Relaxed surfaces of SC51 (R3)

Miller indices refer to the conventional cell with roughly a = 9.1 Å, c = 12.5 Å. A slab's termination, or an adsorbate's site, needn't be the most stable one. Unless it was free, the lattice is the bulk crystal's, which may come from another functional.

A (10-11) slab (102 C and 2 S atoms), relaxed in r2SCAN with the first 38 atoms held:
104
Lattice="6.736 0 0 -0.522 6.7158 0 0 0 26.7494" pbc="T T F"
C 6.2 5.281 10.927
C 4.753 0.861 11.14
C 3.794 6.08 11.204
C 2.374 1.643 11.398
C 1.915 0.163 11.451
C 6.243 0.978 11.551
C -0.04 2.442 11.624
C 4.277 3.223 11.913
C 3.808 1.756 11.997
C 1.396 2.536 12.228
C 1.868 4.013 12.165
C 6.202 4.751 12.41
C 5.717 3.293 12.482
C 3.295 4.118 12.749
C 3.776 5.582 12.682
C 1.436 6.388 12.938
C 0.907 4.907 13.006
S 6.316 0.389 13.112
C 5.201 5.549 13.251
C 3.769 1.318 13.498
C 2.852 6.503 13.528
C 1.386 2.097 13.725
C 1.084 0.579 13.812
C 5.668 2.893 14.011
C 5.022 1.586 14.226
C 3.29 3.67 14.239
C 2.798 2.2 14.303
C 0.889 4.444 14.486
C 0.396 2.968 14.556
C 4.729 3.794 14.832
C 5.202 5.247 14.771
C 2.81 6.039 15.006
C 2.325 4.561 15.07
C 0.941 0.113 15.267
C -0.076 5.351 15.318
C 5.192 0.952 15.545
C 4.236 6.165 15.581
C 2.81 1.712 15.786
C 4.221 1.004 6.936
C 3.322 2.182 6.938
C 1.955 1.685 7.137
C 2.927 6.582 7.102
C 2.038 0.314 7.26
C 5.562 1.191 7.42
C 6.161 2.442 7.397
C 3.797 3.369 7.424
C 5.256 3.618 7.539
C 0.911 2.572 7.817
C 1.383 3.993 7.859
C 5.725 4.833 8.026
C 2.82 4.188 8.249
C 3.278 5.666 8.281
C 0.431 4.925 8.514
C 0.955 6.395 8.525
C 5.77 0.455 8.755
C 4.756 5.712 8.791
C 2.361 6.477 9.245
C 0.478 0.552 9.316
C 3.342 1.178 9.309
C 0.932 2.029 9.329
C 4.763 1.362 9.655
C 5.241 2.764 9.73
C 2.857 3.622 9.821
C 2.381 2.14 9.905
C -0.055 2.928 10.135
C 0.423 4.408 10.084
C 4.76 5.201 10.335
C 4.289 3.714 10.398
C 1.872 4.493 10.674
C 2.349 5.959 10.659
C 0.482 0.046 10.798
C 2.368 0.218 15.855
C 0.417 2.505 16.049
C -0.055 1.037 16.057
C 4.723 3.303 16.341
C 4.248 1.819 16.41
C 2.336 4.075 16.54
C 1.871 2.583 16.624
C 6.171 3.393 16.914
C -0.1 4.866 16.867
C 3.758 4.253 16.993
C 4.222 5.676 16.993
C 1.847 6.427 17.334
C 1.371 4.955 17.375
C 6.688 0.528 17.487
C 5.598 5.846 17.607
C 4.289 1.278 17.912
C 3.273 6.535 17.894
C 1.412 0.585 18.14
C 1.907 2.059 18.161
C 5.798 1.4 18.341
C 6.275 2.813 18.421
C 3.351 2.142 18.679
C 0.966 2.93 18.92
C 1.468 4.369 18.866
C 3.857 3.355 19.118
C 2.966 4.525 19.195
C 3.538 5.785 19.193
C 5.319 3.557 19.299
C 4.986 5.831 19.301
C 0.543 6.629 19.459
C 0.475 5.258 19.57
C 5.84 4.734 19.743
S 6.23 0.66 19.983

A (10-11) slab (102 C and 2 S atoms), relaxed in r2SCAN with the first 38 atoms held:
104
Lattice="6.736 0 0 -0.522 6.7158 0 0 0 26.8003" pbc="T T F"
C 3.794 6.08 10.978
C 1.915 0.163 11.224
C 2.374 1.643 11.171
C 6.243 0.978 11.325
C -0.04 2.442 11.398
C 4.277 3.223 11.687
C 3.808 1.756 11.771
C 1.868 4.013 11.939
C 1.396 2.536 12.002
C 6.202 4.751 12.183
C 5.717 3.293 12.256
C 3.295 4.118 12.523
C 3.776 5.582 12.456
C 1.436 6.388 12.712
C 0.907 4.907 12.78
S 6.316 0.389 12.886
C 5.201 5.549 13.025
C 3.769 1.318 13.272
C 2.852 6.503 13.302
C 1.386 2.097 13.498
C 1.084 0.579 13.585
C 5.668 2.893 13.785
C 5.022 1.586 14
C 3.29 3.67 14.013
C 2.798 2.2 14.077
C 0.396 2.968 14.33
C 0.889 4.444 14.26
C 5.202 5.247 14.545
C 4.729 3.794 14.606
C 2.325 4.561 14.844
C 2.81 6.039 14.78
C 0.941 0.113 15.041
C -0.076 5.351 15.091
C 5.192 0.952 15.319
C 4.236 6.165 15.355
C 2.364 0.222 15.628
C 2.81 1.712 15.56
C 0.411 2.498 15.799
C 1.79 1.797 6.979
C 0.896 2.973 6.976
C 1.018 0.65 7.109
C 6.263 2.473 7.171
C 6.338 1.1 7.281
C 3.732 3.234 7.428
C 1.373 4.173 7.421
C 3.135 1.984 7.455
C 2.827 4.411 7.551
C 5.219 3.365 7.848
C 5.695 4.786 7.882
C 3.303 5.614 8.068
C 0.401 4.983 8.254
C 0.862 6.453 8.283
C 5.787 0.469 8.56
C 4.746 5.711 8.552
C 3.352 1.249 8.787
C 2.341 6.503 8.815
C 0.481 0.548 9.234
C 0.942 1.975 9.313
C 4.778 1.351 9.364
C 5.246 2.823 9.36
C 2.366 2.143 9.705
C 2.841 3.549 9.777
C 0.45 4.41 9.83
C -0.028 2.934 9.905
C 4.745 5.195 10.122
C 4.27 3.711 10.188
C 1.883 4.504 10.421
C 2.352 5.992 10.367
C 0.484 0.02 10.625
C 6.199 5.27 10.685
C 4.76 0.853 10.873
C -0.062 1.028 15.863
C 4.239 1.846 16.142
C 4.724 3.311 16.099
C 1.845 2.592 16.41
C 2.31 4.082 16.358
C 6.187 3.397 16.64
C -0.076 4.884 16.575
C 4.237 5.664 16.849
C 3.737 4.18 16.954
C 1.342 5.043 17.016
C 1.841 6.44 17.091
C 6.671 0.517 17.369
C 5.675 5.764 17.394
C 3.298 6.618 17.495
C 4.256 1.318 17.557
C 1.849 2.075 17.942
C 1.368 0.616 17.959
C 5.69 1.455 18.11
C 6.192 2.9 18.159
C 3.314 2.138 18.492
C 3.785 3.605 18.513
C 0.886 2.957 18.689
C 5.234 3.751 18.929
C 5.695 5.186 18.914
C 1.368 4.138 19.234
C 0.461 5.324 19.287
C 1.035 6.592 19.294
C 2.799 4.377 19.39
C 4.631 6.017 19.61
C 2.89 0.068 19.79
C 3.525 1.304 19.76
C 3.261 5.603 19.793
S 5.313 1.021 19.896

A (10-11) slab (102 C and 2 S atoms), relaxed in r2SCAN with the first 38 atoms held:
104
Lattice="6.736 0 0 -0.522 6.7158 0 0 0 26.8003" pbc="T T F"
C 3.794 6.08 10.978
C 1.915 0.163 11.224
C 2.374 1.643 11.171
C 6.243 0.978 11.325
C -0.04 2.442 11.398
C 4.277 3.223 11.687
C 3.808 1.756 11.771
C 1.868 4.013 11.939
C 1.396 2.536 12.002
C 6.202 4.751 12.183
C 5.717 3.293 12.256
C 3.295 4.118 12.523
C 3.776 5.582 12.456
C 1.436 6.388 12.712
C 0.907 4.907 12.78
S 6.316 0.389 12.886
C 5.201 5.549 13.025
C 3.769 1.318 13.272
C 2.852 6.503 13.302
C 1.386 2.097 13.498
C 1.084 0.579 13.585
C 5.668 2.893 13.785
C 5.022 1.586 14
C 3.29 3.67 14.013
C 2.798 2.2 14.077
C 0.396 2.968 14.33
C 0.889 4.444 14.26
C 5.202 5.247 14.545
C 4.729 3.794 14.606
C 2.325 4.561 14.844
C 2.81 6.039 14.78
C 0.941 0.113 15.041
C -0.076 5.351 15.091
C 5.192 0.952 15.319
C 4.236 6.165 15.355
C 2.364 0.222 15.628
C 2.81 1.712 15.56
C 0.411 2.498 15.799
C 1.793 1.795 6.973
C 0.898 2.971 6.973
C 1.021 0.65 7.108
C 6.265 2.473 7.17
C 6.34 1.1 7.28
C 3.735 3.234 7.424
C 1.375 4.17 7.424
C 3.136 1.984 7.452
C 2.832 4.412 7.548
C 5.22 3.363 7.847
C 5.696 4.784 7.882
C 3.306 5.614 8.062
C 0.402 4.981 8.256
C 0.864 6.452 8.282
C 5.788 0.468 8.559
C 4.747 5.71 8.552
C 3.352 1.248 8.786
C 2.342 6.502 8.813
C 0.482 0.548 9.233
C 0.941 1.973 9.315
C 4.778 1.351 9.363
C 5.246 2.822 9.36
C 2.366 2.143 9.703
C 2.839 3.548 9.776
C 0.45 4.409 9.831
C -0.029 2.933 9.906
C 4.745 5.195 10.122
C 4.269 3.71 10.188
C 1.882 4.504 10.423
C 2.352 5.992 10.366
C 0.484 0.02 10.625
C 6.199 5.27 10.684
C 4.76 0.853 10.873
C -0.062 1.027 15.864
C 4.239 1.847 16.143
C 4.725 3.311 16.098
C 1.848 2.592 16.408
C 2.312 4.081 16.357
C 6.188 3.398 16.639
C -0.079 4.883 16.58
C 4.232 5.665 16.86
C 3.742 4.181 16.953
C 1.343 5.041 17.008
C 1.839 6.442 17.085
C 6.673 0.52 17.374
C 5.676 5.768 17.41
C 3.28 6.618 17.49
C 4.255 1.317 17.558
C 1.858 2.08 17.941
C 1.371 0.62 17.959
C 5.692 1.451 18.117
C 6.203 2.902 18.162
C 3.328 2.142 18.492
C 3.797 3.609 18.512
C 0.9 2.969 18.681
C 5.247 3.765 18.911
C 5.718 5.194 18.938
C 1.399 4.151 19.236
C 0.484 5.33 19.302
C 1.062 6.591 19.287
C 2.823 4.383 19.389
C 4.682 5.999 19.713
C 2.93 0.068 19.761
C 3.549 1.313 19.764
C 3.307 5.612 19.788
S 5.34 1.015 19.905

A (0001) slab (153 C and 3 S atoms), relaxed in r2SCAN with the first 52 atoms held:
156
Lattice="9.1497 0 0 -4.5748 7.9239 0 0 0 24.7302" pbc="T T F"
C -0.383 3.721 10.98
C 1.544 5.732 10.98
C -1.161 6.395 10.98
C 5.274 0.199 11.064
C 2.806 0.829 11.072
C 0.361 1.433 11.11
C 7.029 2.016 11.072
C 4.575 2.641 11.068
C 2.11 3.257 11.064
C 6.34 4.468 11.064
C 3.889 5.08 11.072
C -3.515 6.895 11.11
C 3.154 7.52 11.11
S 0 5.283 11.431
C 1.41 0.406 11.614
C 8.093 1.019 11.614
C 5.627 1.617 11.585
C 3.162 2.242 11.585
C 0.715 2.831 11.618
C -1.765 3.429 11.579
C 4.935 4.065 11.585
C 2.488 4.681 11.579
C -2.48 5.889 11.618
C 4.221 6.499 11.614
C 1.765 7.127 11.618
C -0.723 7.738 11.579
C 5.638 1.615 13.144
C 3.155 2.234 13.144
C -1.725 3.462 13.133
C 4.932 4.075 13.144
C 2.439 4.699 13.133
C -0.714 7.687 13.133
C 1.408 0.407 13.169
C 8.093 1.016 13.169
C 0.7 2.86 13.176
C -2.448 5.888 13.176
C 4.223 6.501 13.169
C 1.748 7.1 13.176
C 0 5.283 13.516
C 4.214 1.175 13.63
C 6.025 3.062 13.63
C 3.486 3.687 13.63
C 0 0 13.687
C 6.684 0.605 13.681
C 1.756 1.833 13.681
C -0.696 2.442 13.682
C 5.284 5.486 13.681
C 2.808 6.1 13.682
C -2.112 7.306 13.682
C 1.047 4.273 13.751
C -1.398 4.88 13.751
C 0.35 6.694 13.751
C 1.539 0.455 6.764
C 7.986 1.105 6.764
C 4.2 6.363 6.764
C 0.699 2.836 7.044
C 0 5.283 7.039
C -2.468 5.9 7.044
C 1.769 7.111 7.044
S 0 0 7.117
C 5.616 1.629 7.079
C 3.178 2.246 7.079
C -1.776 3.468 7.054
C 4.931 4.049 7.079
C 2.459 4.652 7.054
C -0.684 7.728 7.054
C 6.662 0.614 7.29
C 4.216 1.223 7.335
C 1.776 1.847 7.29
C -0.722 2.453 7.277
C 5.982 3.039 7.335
C 3.526 3.661 7.335
C 1.05 4.259 7.345
C -1.411 4.885 7.345
C 5.287 5.462 7.29
C 2.812 6.072 7.277
C 0.361 6.704 7.345
C -2.089 7.323 7.277
C 6.682 0.606 9.015
C 4.216 1.221 9.034
C 1.759 1.834 9.015
C -0.708 2.416 8.97
C 5.984 3.04 9.034
C 3.525 3.662 9.034
C 1.065 4.259 8.991
C -1.418 4.872 8.991
C 5.284 5.483 9.015
C 2.836 6.102 8.97
C 0.354 6.716 8.991
C -2.128 7.329 8.97
C 0 0 9.067
C -0.359 3.819 9.441
C 1.447 5.703 9.441
C -1.088 6.325 9.441
C 5.279 0.205 9.502
C 2.807 0.82 9.498
C 0.355 1.421 9.518
C 7.036 2.021 9.498
C 4.575 2.641 9.513
C 2.112 3.25 9.502
C 6.333 4.469 9.502
C 3.881 5.083 9.498
C -3.522 6.906 9.518
C 3.167 7.521 9.518
C 0 0 15.246
C 6.681 0.605 15.224
C 1.758 1.835 15.224
C 5.286 5.484 15.224
C 4.179 1.087 15.256
C -0.685 2.429 15.25
C 6.119 3.076 15.256
C 3.426 3.761 15.256
C 2.813 6.116 15.25
C -2.129 7.302 15.25
C 1.051 4.248 15.366
C -1.422 4.89 15.366
C 0.371 6.71 15.366
C 5.3 0.172 15.665
C 2.718 0.773 15.672
C 0.372 1.438 15.721
C 7.121 1.967 15.672
C 2.074 3.248 15.665
C 6.35 4.504 15.665
C 3.885 5.183 15.672
C -3.515 6.883 15.721
C 3.143 7.527 15.721
C -0.382 3.845 15.853
C 1.436 5.671 15.853
C -1.054 6.332 15.853
S 4.575 2.641 16.025
C 0.414 1.473 17.348
C -3.506 6.829 17.348
C 3.092 7.545 17.348
C 1.547 0.43 17.619
C 8.004 1.125 17.619
C -0.344 3.86 17.554
C 1.404 5.696 17.554
C -1.06 6.292 17.554
C 4.174 6.369 17.619
C 0.798 2.865 17.817
C -2.493 5.8 17.817
C 1.695 7.183 17.817
C 0 5.283 17.883
C -1.772 3.447 18.21
C 2.475 4.666 18.21
C -0.704 7.735 18.21
C 5.28 0.207 18.305
C 2.858 0.797 18.285
C 7.03 2.077 18.285
C 2.114 3.248 18.305
C 6.33 4.469 18.305
C 3.836 5.05 18.285
C 5.639 1.626 18.569
C 3.163 2.227 18.569
C 4.922 4.071 18.569
C 4.575 2.641 18.709

A (01-12) slab (153 C and 3 S atoms), relaxed in r2SCAN with the first 64 atoms held:
156
Lattice="6.736 0 0 0 9.1497 0 0 0 28.1012" pbc="T T F"
C 6.176 3.889 11.071
C 2.852 8.436 11.07
S 5.794 0 11.227
C 2.322 4.575 11.357
C 6.66 6.34 11.445
C 3.286 1.748 11.468
C 6.174 2.488 11.717
C 2.81 7.037 11.737
C 3.76 4.223 11.834
C 0.562 8.767 11.842
C 6.653 4.935 12.104
C 3.247 0.35 12.17
C 0.874 2.11 12.196
C 4.236 6.702 12.22
C 3.755 2.808 12.485
C 0.419 7.384 12.493
C 1.354 4.575 12.581
C 4.5 0 12.862
C 0.864 0.715 12.894
C 5.195 2.439 12.924
C 4.238 5.284 12.865
C 1.842 7.029 12.972
C 1.346 3.162 13.235
C 5.678 4.932 13.32
C 4.67 7.752 13.296
C 2.276 0.361 13.364
C 1.836 5.627 13.622
C 5.146 1.047 13.672
C 2.773 2.806 13.709
C 6.165 7.425 13.691
C 5.68 3.486 13.942
C 2.288 8.093 14.017
C 6.61 0.7 14.099
C 3.272 5.274 14.094
C 6.171 6.025 14.33
C 2.768 1.41 14.397
C 0.385 3.155 14.462
C 3.716 7.728 14.503
C 3.254 3.852 14.736
C 0.871 5.638 14.846
C 6.625 8.454 14.755
C 4.207 1.06 14.891
C 0.367 1.756 15.132
C 4.679 3.414 15.099
C 3.709 6.34 15.145
C 1.325 8.093 15.237
C 0.914 4.214 15.5
C 5.199 6.119 15.511
C 4.203 8.796 15.532
C 1.803 1.408 15.615
C 4.68 2.095 15.914
C 1.33 6.684 15.894
C 2.33 3.861 15.986
C 5.654 8.464 15.988
S 5.272 4.575 16.144
C 1.8 0 16.274
C 6.138 1.765 16.361
C 2.764 6.323 16.385
C 5.652 7.063 16.633
C 2.288 2.462 16.654
C 0.041 4.192 16.759
C 3.238 8.798 16.751
C 6.131 0.361 17.02
C 2.725 4.925 17.087
C 3.534 2.989 7.139
C 0.183 7.545 7.103
C 0.469 4.267 7.199
C 3.808 8.822 7.207
C 0.485 8.966 7.209
C 3.837 4.398 7.256
C 4.661 2.205 7.411
C 1.303 6.771 7.41
C 0.878 3.049 7.669
C 5.391 4.481 7.723
C 4.23 7.597 7.671
C 2.049 9.046 7.714
C 4.679 0.78 7.843
C 1.316 5.358 7.863
C 5.677 7.124 7.941
C 2.306 2.576 7.987
C 6.197 0.32 8.322
C 5.32 3.142 8.393
C 2.816 4.897 8.369
C 1.953 7.705 8.394
C 2.342 1.079 8.658
C 5.702 5.644 8.663
C 6.698 2.782 8.807
C 3.308 7.317 8.827
C 2.78 3.552 9.128
C 6.175 8.09 9.051
C 3.772 0.738 9.177
C 0.398 5.311 9.194
C 6.71 1.404 9.367
C 3.304 5.942 9.439
C 4.255 3.187 9.588
C 0.92 7.738 9.579
C 3.772 8.437 9.844
C 1.394 1.06 9.901
C 0.411 3.884 9.865
C 4.732 5.61 9.915
C 4.237 1.784 10.209
C 0.894 6.339 10.226
C 5.185 7.982 10.203
C 1.839 3.527 10.341
C 5.726 1.535 10.57
C 4.733 4.224 10.607
C 1.445 8.792 10.581
C 2.332 5.968 10.689
C 1.845 2.108 10.973
C 5.202 6.654 10.975
C 3.729 2.122 17.134
C 0.368 6.692 17.105
C 6.628 2.797 17.433
C 3.244 7.403 17.413
C 0.828 0 17.488
C 4.116 4.58 17.628
C 3.737 0.702 17.766
C 0.378 5.293 17.773
C 1.325 2.447 17.875
C 4.692 7.041 17.869
C 4.195 3.164 18.211
C 0.839 7.739 18.155
C 5.169 0.353 18.252
C 1.776 4.927 18.255
C 1.315 1.045 18.495
C 4.675 5.634 18.517
C 2.27 7.423 18.634
C 5.636 2.833 18.688
C 1.792 3.495 18.901
C 5.202 8.087 18.935
C 2.789 0.699 18.954
C 6.152 5.248 18.966
C 5.591 1.424 19.314
C 2.255 6.051 19.258
C 3.214 3.17 19.424
C 6.651 7.716 19.432
C 6.12 3.9 19.735
C 3.605 5.665 19.711
C 2.804 8.453 19.686
C 0.223 1.069 19.772
C 3.272 1.739 20.093
C 6.646 6.229 20.096
C 0.891 3.454 20.22
C 4.238 8.002 20.164
C 0.502 8.849 20.257
C 3.521 4.329 20.373
C 1.336 5.767 20.405
C 4.657 1.429 20.499
C 4.277 6.594 20.647
C 0.943 2.019 20.651
C 1.801 8.967 20.712
C 5.1 4.41 20.838
C 2.078 1.303 20.925
C 1.754 4.551 20.882
C 5.409 5.821 20.949
S 4.794 0.015 21.485

A (11-20) slab (153 C and 3 S atoms), relaxed in r2SCAN with the first 60 atoms held:
156
Lattice="6.736 0 0 1.0439 9.8332 0 0 0 26.9727" pbc="T T F"
C 1.932 0.479 11.023
C 4.778 4.145 11.014
C 5.652 5.403 10.992
C 2.011 9.094 11.021
C 3.37 0.002 11.375
C 4.338 1.226 11.375
S 7.157 4.788 11.375
C 1.714 6.423 11.375
C 5.776 0.748 11.735
C 6.75 1.965 11.732
C 2.967 5.732 11.725
C 3.938 6.925 11.736
C 1.454 1.509 12.084
C 2.421 2.738 12.074
C 5.35 6.456 12.09
C 6.34 7.66 12.075
C 3.856 2.267 12.427
C 4.821 3.491 12.438
C 1.068 7.234 12.422
C 2.007 8.453 12.435
C 6.257 2.974 12.825
C 3.446 7.958 12.785
C 4.411 9.176 12.783
C 0.493 4.156 12.919
C 5.768 0.09 13.14
C 1.983 3.79 13.14
C 2.928 5.029 13.123
C 5.847 8.693 13.131
C 1.456 0.865 13.502
C 4.362 4.538 13.484
C 5.34 5.758 13.485
C 1.534 9.475 13.47
C 2.882 0.382 13.837
C 3.85 1.617 13.829
C 1.019 6.485 13.814
C 6.776 5.278 13.863
C 5.273 1.138 14.184
C 6.263 2.336 14.225
C 2.459 6.046 14.183
C 3.441 7.27 14.181
C 1.976 3.148 14.528
C 4.868 6.796 14.537
C 5.829 8.023 14.53
C 1.022 1.941 14.552
C 1.535 8.661 14.789
C 3.404 2.661 14.893
C 4.367 3.882 14.893
C 7.27 7.503 14.861
C 2.96 8.297 15.227
C 3.884 9.548 15.236
C 5.803 3.4 15.254
C 6.775 4.633 15.264
C 5.13 0.487 15.567
C 1.489 4.177 15.596
C 2.454 5.395 15.598
C 5.3 9.061 15.589
C 1.192 1.507 15.95
C 3.892 4.919 15.95
C 4.86 6.143 15.95
S 7.679 9.705 15.95
S 1.183 9.766 6.487
C 1.121 1.285 6.936
C 4.881 6.207 6.917
C 3.731 5.429 7.119
C 6.309 5.812 7.227
C 7.393 6.753 7.188
C 4.576 7.595 7.249
C 2.441 0.966 7.312
C 3.42 1.972 7.399
C 5.768 2.691 7.627
C 2.339 6.355 7.576
C 4.784 1.68 7.667
C 0.491 2.356 7.779
C 5.488 8.412 7.826
C 1.444 3.534 7.852
C 3.23 7.512 7.894
C 2.867 3.166 8.086
C 6.915 7.928 8.082
C 3.845 4.346 8.177
C 1.142 9.09 8.175
C 2.502 0.051 8.52
C 5.299 3.831 8.474
C 6.288 4.993 8.495
C 2.601 8.684 8.582
C 0.994 4.547 8.825
C 4.883 0.783 8.87
C 4.968 9.42 8.864
C 2.005 5.742 8.955
C 6.308 0.332 9.221
C 0.509 1.555 9.234
C 3.386 5.281 9.357
C 4.237 6.533 9.357
C 5.764 6.095 9.542
C 1.964 1.132 9.6
C 2.929 2.356 9.604
C 6.803 7.283 9.593
C 5.291 3.118 9.94
C 4.356 1.877 9.958
C 1.533 6.855 9.951
C 2.502 8.093 9.997
C 1.004 3.743 10.192
C 6.737 2.583 10.27
C 4.911 8.79 10.309
C 3.913 7.585 10.36
C 2.435 3.372 10.658
C 3.361 4.614 10.695
C 6.338 8.321 10.655
C 7.31 9.542 10.66
C 2.458 0.833 16.277
C 3.418 2.029 16.326
C 6.3 5.692 16.28
C 7.27 6.888 16.318
C 5.826 2.749 16.649
C 2.93 7.66 16.646
C 4.814 1.531 16.698
C 1.969 6.43 16.672
C 0.552 2.314 17.009
C 1.492 3.54 17.043
C 4.375 7.163 17.023
C 5.322 8.391 17.03
C 2.922 3.035 17.404
C 3.907 4.236 17.399
C 6.753 7.883 17.439
C 2.446 8.835 17.434
C 0.988 9.058 17.537
C 2.359 0.13 17.617
C 5.391 3.846 17.556
C 6.293 5.032 17.635
C 0.962 4.575 18.035
C 4.796 9.44 18.03
C 4.755 0.821 18.131
C 1.943 5.771 18.119
C 6.198 0.385 18.519
C 0.462 1.568 18.46
C 3.385 5.313 18.475
C 4.36 6.482 18.493
C 1.923 1.066 18.82
C 5.818 5.967 18.831
C 2.847 2.29 18.937
C 6.752 7.175 18.972
C 4.269 1.823 19.168
C 6.615 2.682 19.233
C 1.462 6.751 19.167
C 0.648 3.922 19.41
C 3.839 7.515 19.423
C 4.565 8.809 19.422
C 5.211 2.674 19.662
C 3.435 4.43 19.706
C 2.446 7.578 19.701
C 2.374 3.514 19.759
C 6.269 8.425 19.756
C 7.347 9.334 19.753
C 5.974 4.857 19.859
C 3.15 9.785 19.857
C 4.86 4.05 20.005
C 2.053 8.962 20
